Relaxed crystal structures

ZrTe2Se (P21/m), relaxed in r2SCAN+rVV10:
{"group": "P2_1/m", "cell": {"a": 5.823, "b": 3.89, "c": 10.027, "beta": 99.49}, "sites": [["Zr", "2e", 0.2668, 0.25, 0.6437], ["Se", "2e", 0.7699, 0.25, 0.5482], ["Te", "2e", 0.4302, 0.25, 0.1894], ["Te", "2e", 0.8891, 0.25, 0.1589]]}

ThTe2Se (Cmcm), relaxed in r2SCAN+rVV10:
{"group": "Cmcm", "cell": {"a": 4.393, "b": 24.343, "c": 4.382}, "sites": [["Th", "4c", 0, 0.1722, 0.25], ["Se", "4c", 0, 0.2952, 0.25], ["Te", "4c", 0, 0.9256, 0.25], ["Te", "4c", 0, 0.5746, 0.25]]}

TlPbTe2Br2 (P4mm), relaxed in r2SCAN+rVV10:
{"group": "P4mm", "cell": {"a": 4.397, "c": 9.77}, "sites": [["Te", "2c", 0.5, 0, 0], ["Pb", "1a", 0, 0, 0.2742], ["Br", "1b", 0.5, 0.5, 0.3531], ["Br", "1a", 0, 0, 0.5855], ["Tl", "1b", 0.5, 0.5, 0.6917]]}

TlPbTe2Cl2 (P4mm), relaxed in r2SCAN+rVV10:
{"group": "P4mm", "cell": {"a": 4.346, "c": 9.466}, "sites": [["Te", "2c", 0.5, 0, 0], ["Pb", "1a", 0, 0, 0.2828], ["Cl", "1b", 0.5, 0.5, 0.3517], ["Cl", "1a", 0, 0, 0.5829], ["Tl", "1b", 0.5, 0.5, 0.6802]]}

TlPbTe2Cl2 (P4mm), relaxed in optB86b-vdW:
{"group": "P4mm", "cell": {"a": 4.369, "c": 9.463}, "sites": [["Te", "2c", 0.5, 0, 0], ["Pb", "1a", 0, 0, 0.2829], ["Cl", "1b", 0.5, 0.5, 0.3502], ["Cl", "1a", 0, 0, 0.585], ["Tl", "1b", 0.5, 0.5, 0.6804]]}

TlPbTe2Cl2 (Cmcm), relaxed in r2SCAN+rVV10:
{"group": "Cmcm", "cell": {"a": 4.366, "b": 38.345, "c": 4.334}, "sites": [["Pb", "4c", 0, 0.1142, 0.25], ["Cl", "4c", 0, 0.1945, 0.25], ["Tl", "4c", 0, 0.2872, 0.25], ["Cl", "4c", 0, 0.3636, 0.25], ["Te", "4c", 0, 0.9516, 0.25], ["Te", "4c", 0, 0.548, 0.25]]}

TlPbTe2F2 (P4mm), relaxed in r2SCAN+rVV10:
{"group": "P4mm", "cell": {"a": 4.375, "c": 8.463}, "sites": [["Te", "2c", 0.5, 0, 0], ["Pb", "1a", 0, 0, 0.327], ["F", "2c", 0.5, 0, 0.4579], ["Tl", "1b", 0.5, 0.5, 0.6473]]}

TlPbTe2Cl2 (P21/m), relaxed in r2SCAN+rVV10:
{"group": "P2_1/m", "cell": {"a": 8.824, "b": 4.321, "c": 9.357, "beta": 87.54}, "sites": [["Pb", "2e", 0.8763, 0.25, 0.7009], ["Tl", "2e", 0.3797, 0.25, 0.6971], ["Cl", "2e", 0.8947, 0.25, 0.384], ["Cl", "2e", 0.336, 0.25, 0.3677], ["Te", "2e", 0.1252, 0.25, -0.0011], ["Te", "2e", 0.6244, 0.25, -0.0006]]}

TlPbTe2Cl2 (P-1), relaxed in r2SCAN+rVV10:
{"group": "P-1", "cell": {"a": 6.165, "b": 6.241, "c": 9.478, "alpha": 92.31, "beta": 90.45, "gamma": 92.26}, "sites": [["Te", "2i", 0.0007, 0.2518, 0.0066], ["Te", "2i", 0.5034, 0.2505, 0.0046], ["Pb", "2i", 0.2909, 0.4435, 0.2935], ["Tl", "2i", 0.7679, -0.0271, 0.3067], ["Cl", "2i", 0.7423, 0.4789, 0.3908], ["Cl", "2i", 0.2651, 0.0247, 0.3668]]}

TlPbTe2F2 (P21/m), relaxed in r2SCAN+rVV10:
{"group": "P2_1/m", "cell": {"a": 8.773, "b": 4.428, "c": 8.397, "beta": 86.92}, "sites": [["Pb", "2e", 0.8818, 0.25, 0.6644], ["Tl", "2e", 0.3796, 0.25, 0.6538], ["F", "2e", 0.0937, 0.25, 0.4622], ["F", "2e", 0.6752, 0.25, 0.5152], ["Te", "2e", 0.126, 0.25, -0.0021], ["Te", "2e", 0.6236, 0.25, 1.0004]]}
